Relaxed surfaces of Cs2GeCdTe4 (C2/c)

Miller indices refer to the conventional cell with roughly a = 12.3 Å, b = 12.2 Å, c = 17.7 Å, beta = 99.0°. A slab's termination, or an adsorbate's site, needn't be the most stable one. Unless it was free, the lattice is the bulk crystal's, which may come from another functional.

A (001) slab (4 Cd, 8 Cs, 4 Ge and 16 Te atoms), relaxed in r2SCAN+rVV10:
32
Lattice="8.6453 0 0 -0.1077 8.6446 0 0 0 31.5001" pbc="T T F"
Te 1.993 3.114 8.115
Te 1.677 7.643 8.225
Cs 6.42 7.515 8.748
Cs 6.544 3.276 9.067
Ge 2.145 1.089 9.69
Cd 2.209 5.34 9.885
Te 4.327 0.889 11.047
Te 0.063 0.985 11.348
Te 4.561 5.604 11.295
Te -0.065 5.315 11.606
Cd 4.372 3.229 12.638
Ge 0.092 3.12 12.922
Cs 2.259 7.446 13.798
Cs 6.484 7.458 13.928
Te 6.632 2.752 14.385
Te 2.172 2.977 14.454
Te 4.396 7.612 17.046
Te -0.064 7.838 17.115
Cs 0.084 3.132 17.572
Cs 4.309 3.144 17.702
Ge 6.476 7.47 18.578
Cd 2.196 7.361 18.862
Te 6.633 5.274 19.894
Te 6.613 0.96 20.152
Te 2.007 4.985 20.205
Te 2.348 1.056 20.453
Cd 4.359 5.25 21.615
Ge 4.531 0.856 21.81
Cs 0.025 7.313 22.434
Cs 0.148 3.074 22.752
Te 4.891 2.947 23.275
Te 4.575 7.476 23.385

A (111) slab (8 Cd, 16 Cs, 8 Ge and 32 Te atoms), relaxed in r2SCAN+rVV10 with the first 26 atoms held:
64
Lattice="8.6453 0 0 2.0771 20.6456 0 0 0 29.873" pbc="T T F"
Te 7.243 7.273 12.517
Te 5.075 3.292 12.574
Te 0.728 3.568 12.617
Te 2.773 7.08 12.697
Te 9.692 20.553 12.788
Cs 2.883 0.237 13.086
Cs 9.292 16.508 13.059
Te 4.848 17.134 13.29
Te 2.73 13.127 13.39
Te 7.442 13.188 13.794
Cs 9.342 9.989 14.04
Cs 5.086 10.13 14.087
Cd 5.069 14.448 14.262
Cd 7.084 0.239 15.611
Cs 7.068 4.556 15.786
Cs 2.812 4.698 15.833
Te 4.711 1.499 16.079
Te 0.778 1.56 16.483
Te 9.383 18.198 16.583
Cs 9.271 14.45 16.787
Cs 4.939 18.824 16.814
Te 4.539 14.78 17.085
Te 9.38 7.607 17.176
Te 2.781 11.119 17.256
Te 7.078 11.395 17.299
Te 4.91 7.414 17.356
Te 4.828 6.003 8.497
Cd 7.113 4.639 8.828
Cs 7.24 9.02 9.044
Te 0.923 5.912 9.078
Te 7.376 1.926 9.188
Cs 2.893 9.072 9.24
Cs 9.44 18.812 9.2
Cs 3.02 2.486 9.283
Te 4.686 19.214 9.601
Te 9.497 12.056 9.812
Te 2.956 15.547 9.796
Te 7.198 15.91 9.823
Te 5.074 11.784 10.168
Ge 5.018 16.941 10.701
Ge 2.971 13.149 10.839
Cd 7.268 13.421 11.062
Cd 4.998 5.817 11.301
Ge 0.67 5.99 11.642
Ge 7.253 2.205 11.758
Ge 4.901 12.482 18.115
Ge 2.838 8.696 18.231
Cd 7.156 8.87 18.572
Cd 4.886 1.266 18.811
Ge 0.537 1.538 19.034
Ge 9.213 18.392 19.172
Te 7.079 2.903 19.705
Te 7.033 19.423 20.05
Te 2.656 2.631 20.061
Te 2.629 19.785 20.077
Te 9.544 16.118 20.272
Cs 0.615 5.615 20.633
Cs 9.133 12.201 20.59
Te 4.777 12.761 20.685
Cs 4.79 16.52 20.673
Cs 4.914 5.667 20.829
Te 2.585 8.775 20.795
Cd 5.041 10.048 21.045
Te 7.325 8.684 21.376

A (100) slab (8 Cd, 16 Cs, 8 Ge and 32 Te atoms), relaxed in r2SCAN+rVV10 with the first 20 atoms held:
64
Lattice="12.1499 0 0 0 17.9377 0 0 0 28.5646" pbc="T T F"
Ge 2.306 0.79 12.43
Ge 9.844 9.759 12.43
Cd 5.4 3.658 12.946
Cd 6.75 12.627 12.946
Te 11.595 8.124 13.413
Te 0.555 17.093 13.413
Cs 5.27 8.655 13.782
Cs 6.88 17.623 13.782
Te 3.706 1.846 14.297
Te 9.781 2.376 14.267
Te 8.444 10.815 14.297
Te 2.369 11.345 14.267
Cs 0.805 4.537 14.782
Cs 11.344 13.506 14.782
Te 6.63 5.068 15.151
Te 5.52 14.037 15.151
Cd 11.475 0.565 15.618
Cd 0.675 9.534 15.618
Ge 8.381 3.433 16.135
Ge 3.769 12.401 16.135
Te 3.424 3.436 8.078
Te 8.726 12.405 8.078
Cs 6.262 5.715 9.042
Cs 5.888 14.684 9.042
Te 0.264 5.915 9.211
Te 11.886 14.883 9.211
Cd 4.863 1.904 9.834
Cd 7.286 10.873 9.834
Ge 2.128 4.481 10.056
Ge 10.022 13.45 10.056
Cs 10.2 0.008 10.566
Cs 1.95 8.977 10.566
Te 8.354 8.457 10.762
Te 3.796 17.426 10.762
Te 7.211 2.576 11.038
Te 4.939 11.545 11.038
Te 0.772 2.591 11.301
Te 11.378 11.56 11.301
Te 3.642 5.676 11.845
Te 8.508 14.645 11.845
Cs 9.787 5.206 11.867
Cs 2.363 14.175 11.867
Te 2.433 7.516 16.72
Cs 8.438 7.985 16.698
Te 9.717 16.485 16.72
Cs 3.712 16.954 16.698
Te 6.847 1.632 17.263
Te 5.303 10.601 17.263
Te 1.136 1.647 17.526
Te 11.014 10.616 17.526
Te 9.871 4.735 17.802
Te 2.279 13.703 17.802
Cs 4.125 4.215 17.998
Cs 8.025 13.184 17.998
Ge 3.947 8.71 18.509
Ge 8.203 17.679 18.509
Cd 10.938 2.319 18.73
Cd 1.211 11.288 18.73
Te 5.811 7.277 19.354
Te 6.339 16.246 19.354
Cs 11.963 7.477 19.522
Cs 0.187 16.446 19.522
Te 9.499 0.787 20.487
Te 2.651 9.756 20.487

A (201) slab (8 Cd, 16 Cs, 8 Ge and 32 Te atoms), relaxed in r2SCAN+rVV10 with the first 28 atoms held:
64
Lattice="12.1499 0 0 -6.075 19.8407 0 0 0 29.9824" pbc="T T F"
Cs 5.27 3.738 12.398
Te 0.555 19.745 12.603
Cd 6.75 7.775 12.82
Ge 2.306 17.887 13.038
Te 8.444 5.637 13.551
Te 0.76 15.814 13.618
Te 7.241 15.814 13.618
Te 2.369 6.151 13.685
Ge 2.306 13.741 14.197
Cd 0.675 4.012 14.416
Te 0.555 11.883 14.632
Cs -0.805 8.05 14.837
Cs -2.256 18.131 14.839
Te 2.405 1.77 14.851
Cs 8.331 2.194 15.143
Cs 6.88 12.276 15.146
Te 3.67 18.556 15.131
Te 5.52 8.442 15.35
Cd 5.4 16.313 15.567
Ge 3.769 6.584 15.785
Te 3.706 14.175 16.298
Te -1.166 4.511 16.365
Te 5.315 4.511 16.365
Te -2.369 14.688 16.432
Ge 3.769 2.438 16.944
Cd -0.675 12.55 17.163
Te 5.52 0.58 17.379
Cs 0.805 16.587 17.584
Te 8.792 9.014 8.18
Cd 7.293 7.05 9.364
Te 8.438 4.512 9.474
Cs 8.906 0.97 9.767
Cs 5.943 10.832 9.776
Te -0.251 11.051 9.985
Ge -2.042 9.345 10.378
Te 4.955 7.288 10.72
Te -0.641 7.162 10.925
Te 3.629 17.387 10.867
Ge 9.902 5.178 11.488
Te -0.72 3.148 12.041
Cs 2.347 9.514 12.205
Te 3.719 12.957 12.165
Cs -1.969 13.468 12.23
Cd 5.025 15.378 12.155
Te 8.588 9.979 12.447
Cs -5.749 19.39 12.545
Cs 11.824 0.935 17.438
Te -2.513 10.346 17.535
Cd 1.05 4.947 17.827
Cs 8.044 6.857 17.752
Te 2.356 7.368 17.818
Cs 3.728 10.812 17.778
Te 6.795 17.177 17.941
Ge -3.827 15.147 18.495
Te 2.446 2.938 19.115
Te 6.716 13.163 19.058
Te 1.12 13.037 19.262
Ge 8.117 10.98 19.604
Te 6.326 9.274 19.997
Cs 0.132 9.493 20.206
Cs -2.831 19.356 20.215
Te -2.363 15.813 20.508
Cd -1.218 13.275 20.618
Te -2.717 11.311 21.802

A (11-1) slab (8 Cd, 16 Cs, 8 Ge and 32 Te atoms), relaxed in r2SCAN+rVV10:
64
Lattice="8.6453 0 0 1.8617 18.9469 0 0 0 33.445" pbc="T T F"
Te 2.258 9.147 8.235
Cs 2.717 12.904 8.721
Te 4.739 16.015 9.71
Te 9.514 16.648 10.029
Cs 7.377 4.155 10.398
Ge 2.951 8.739 10.59
Te 5.162 7.376 10.835
Cs 3.1 4.153 10.859
Cd 7.11 15.587 10.891
Te 5.309 1.103 11.322
Te 0.884 7.218 11.325
Cd 4.938 18.177 11.446
Te 0.88 1.115 11.612
Ge 9.265 18.571 11.688
Te 2.985 10.937 11.982
Cs 7.321 10.273 12.226
Cs 2.906 14.691 12.894
Te 7.387 14.149 13.303
Cd 5.246 6.814 13.618
Ge 0.952 6.534 13.86
Te 7.491 5.023 14.147
Te 9.335 17.818 14.221
Te 5.026 17.609 14.274
Te 3.053 5.132 14.508
Cd 3.127 10.073 14.697
Ge 7.204 16.323 14.712
Te 9.414 8.655 15.293
Te 5.498 8.916 15.359
Cs 5.168 1.898 15.458
Cs 0.956 2.126 15.459
Te 2.63 12.452 16.263
Cs 7.307 11.965 16.355
Cs 2.877 16.152 17.09
Te 7.554 15.665 17.182
Cs 7.366 7.044 17.986
Cs 3.154 7.273 17.987
Te 2.824 0.254 18.086
Te 7.554 0.515 18.152
Ge 2.98 11.794 18.733
Cd 7.057 18.044 18.748
Te 5.269 4.038 18.937
Te 9.494 10.299 19.224
Te 5.158 10.508 19.171
Te 0.831 4.147 19.298
Ge 7.371 2.636 19.585
Cd 3.076 2.356 19.827
Te 2.797 13.968 20.142
Cs 7.278 13.426 20.551
Cs 2.862 17.844 21.219
Te 7.199 17.18 21.463
Te 7.443 8.055 21.833
Ge 9.564 9.546 21.757
Cd 5.246 9.94 21.999
Te 7.438 1.952 22.12
Te 3.013 8.067 22.123
Te 3.161 1.794 22.61
Cs 5.223 5.018 22.586
Cd 3.074 12.53 22.554
Ge 5.372 0.432 22.855
Cs 0.946 5.015 23.047
Te 9.316 11.469 23.416
Te 5.445 12.102 23.735
Cs 7.467 15.214 24.724
Te 6.064 0.023 25.21

A (223) slab (16 Cd, 32 Cs, 16 Ge and 64 Te atoms), relaxed in r2SCAN+rVV10 with the first 66 atoms held:
128
Lattice="8.6453 0 0 -4.3833 46.3236 0 0 0 31.7176" pbc="T T F"
Te 7.83 7.817 12.546
Te 4.862 27.375 12.557
Te 1.06 30.83 12.609
Ge 3.159 21.153 12.735
Te -1.534 34.806 12.743
Cs 3.098 8.095 12.894
Te 5.291 11.192 12.877
Cs 5.262 31.411 12.936
Cs 0.822 37.871 12.943
Cd 3.208 1.555 13.024
Te 0.943 11.458 12.964
Cd -1.202 21.284 12.998
Cs -3.433 38.003 13.012
Ge 5.221 24.899 13.225
Te 3.178 34.802 13.152
Te -1.187 15.132 13.459
Te 2.989 14.912 13.606
Te 3.135 40.66 14.805
Te -1.335 40.44 14.951
Ge 0.902 30.672 15.185
Te 2.946 20.77 15.259
Cd 7.299 7.693 15.386
Cs 0.912 17.569 15.398
Cd -1.32 34.288 15.412
Te -3.465 44.113 15.446
Cs 7.409 1.153 15.517
Cs 5.301 17.7 15.467
Cs 0.862 24.161 15.474
Te 0.833 44.379 15.533
Te -0.987 20.765 15.667
Ge 2.965 34.419 15.675
Te 5.063 24.742 15.802
Te 2.677 1.431 15.864
Te 7.521 4.885 15.916
Te 1.262 28.196 15.854
Ge -3.409 41.532 16.042
Te 4.926 8.862 16.051
Cs 3.077 5.466 16.244
Cs 5.175 28.474 16.201
Te -1.278 31.571 16.185
Cs 7.283 11.926 16.251
Cs 3.027 12.058 16.32
Cd 5.285 21.934 16.331
Te 3.02 31.837 16.272
Cd 0.875 41.663 16.305
Te 0.993 8.857 16.459
Ge -1.347 45.278 16.533
Te 0.89 35.511 16.767
Te 5.066 35.291 16.913
Te 0.95 14.715 18.112
Te 5.126 14.495 18.258
Ge 7.363 4.728 18.492
Te -3.622 41.149 18.566
Cd 5.141 8.343 18.72
Cd 0.731 28.072 18.694
Cs 2.989 37.948 18.705
Te 2.996 18.169 18.753
Te -1.352 18.434 18.84
Cs 0.841 21.532 18.824
Cs -1.267 38.079 18.774
Cs 2.939 44.54 18.781
Ge 0.78 8.474 18.982
Te 1.09 41.144 18.974
Te -1.505 45.121 19.109
Te 7.722 2.252 19.161
Te 4.754 21.81 19.171
Te 3.266 45.996 8.36
Cs 7.552 6.556 8.695
Te -1.311 45.634 8.72
Te 1.057 3.228 8.906
Te 5.294 3.562 8.905
Te 2.81 6.912 9.228
Te 7.581 10.326 9.313
Te 5.042 14.465 9.275
Cd 7.324 13.06 9.384
Cs 3.248 10.858 9.492
Ge 1.055 0.675 9.554
Cd 5.327 0.838 9.596
Te 1.13 14.29 9.84
Ge 3.138 4.481 9.948
Cs -1.206 17.356 10.286
Cs 3.091 17.38 10.42
Cs 3.096 43.818 11.456
Te 1.051 20.195 11.563
Te 5.242 19.879 11.848
Ge 7.467 10.245 11.897
Cd 5.212 13.888 12.025
Cs 7.394 3.836 12.142
Te 3.147 23.692 12.096
Cs 0.934 27.033 12.073
Te 0.783 0.48 12.154
Te -1.258 23.986 12.194
Cs -1.175 43.993 12.245
Te 5.611 0.446 12.375
Ge 0.885 14.002 12.391
Te 3.058 4.345 12.563
Cd 0.793 33.509 12.712
Cd -1.237 42.442 19.006
Te 0.881 25.282 19.155
Ge 3.054 15.625 19.327
Te -1.672 29.181 19.343
Te 5.196 5.64 19.524
Cs 0.731 31.957 19.472
Cs 3.005 2.594 19.644
Te 0.792 5.935 19.622
Cs 5.19 25.791 19.575
Te 3.155 29.147 19.563
Cd -1.273 15.739 19.692
Ge 5.118 19.382 19.82
Te 7.342 9.748 19.87
Te 2.888 9.432 20.155
Cs 5.105 32.133 20.262
Cs 0.848 12.247 21.298
Cs 5.145 12.271 21.432
Ge 0.801 25.146 21.77
Te 2.809 15.337 21.878
Cd -1.388 28.789 22.122
Cs 0.69 18.769 22.226
Ge 2.884 28.952 22.163
Cd 5.26 16.566 22.334
Te -1.103 15.162 22.443
Te 5.004 19.3 22.404
Te 1.129 22.715 22.49
Te -1.356 26.065 22.812
Te 2.882 26.399 22.812
Cs 5.033 23.071 23.023
Te 0.866 30.317 22.997
Te 4.934 29.954 23.358

A (112) slab (8 Cd, 16 Cs, 8 Ge and 32 Te atoms), relaxed in r2SCAN+rVV10 with the first 26 atoms held:
64
Lattice="8.6453 0 0 2.1848 26.1545 0 0 0 29.508" pbc="T T F"
Te 7.766 25.726 12.387
Cs 7.43 2.964 12.625
Te 2.986 3.498 13.024
Cd 3.208 0.646 13.194
Ge 7.471 9.459 13.162
Te 7.83 6.919 13.512
Cd 5.248 13.017 13.845
Cs 3.098 7.15 13.892
Te 9.703 19.415 14.048
Ge 9.533 13.114 14.122
Te 5.233 19.178 14.165
Te 5.291 10.225 14.267
Te 0.943 10.478 14.388
Te 3.104 22.759 15.12
Te 7.401 23.012 15.241
Te 7.459 14.059 15.343
Ge 3.159 20.123 15.386
Te 2.989 13.822 15.46
Cs 9.594 26.087 15.616
Cd 7.443 20.22 15.663
Te 2.677 0.164 15.996
Cd 7.299 6.436 16.314
Ge 5.221 23.778 16.346
Te 7.521 3.584 16.484
Cs 3.077 4.119 16.883
Te 4.926 7.511 17.121
Te 9.828 25.618 8.272
Te 5.248 25.134 8.621
Te 1.056 2.847 9.27
Te 5.303 3.171 9.366
Cs 7.559 6.15 9.535
Ge 1.052 0.239 9.62
Cd 5.312 0.382 9.694
Te 2.823 6.477 10.069
Ge 3.127 3.966 10.463
Te 7.609 9.832 10.597
Cs 3.224 10.271 10.865
Cs 9.659 22.989 10.918
Cd 7.318 12.507 11.02
Te 5.034 13.918 11.161
Te 9.759 13.724 11.604
Cs 5.372 22.987 11.906
Te 2.968 25.82 12.165
Cs 7.41 16.562 12.367
Cs 3.1 16.614 12.593
Cs 9.592 16.623 16.915
Cs 5.282 16.675 17.141
Te 1.079 7.417 17.343
Cs 7.32 10.25 17.602
Te 2.933 19.513 17.904
Te 7.657 19.319 18.347
Cd 5.374 20.73 18.488
Cs 3.033 10.248 18.59
Cs 9.468 22.966 18.643
Te 5.083 23.405 18.911
Ge 7.38 3.116 19.044
Te 7.685 0.606 19.439
Cd 5.195 6.7 19.814
Ge 0.809 6.844 19.888
Cs 2.948 0.932 19.973
Te 5.204 3.912 20.141
Te 0.805 4.235 20.237
Te 7.444 8.103 20.887
Te 2.864 7.619 21.235
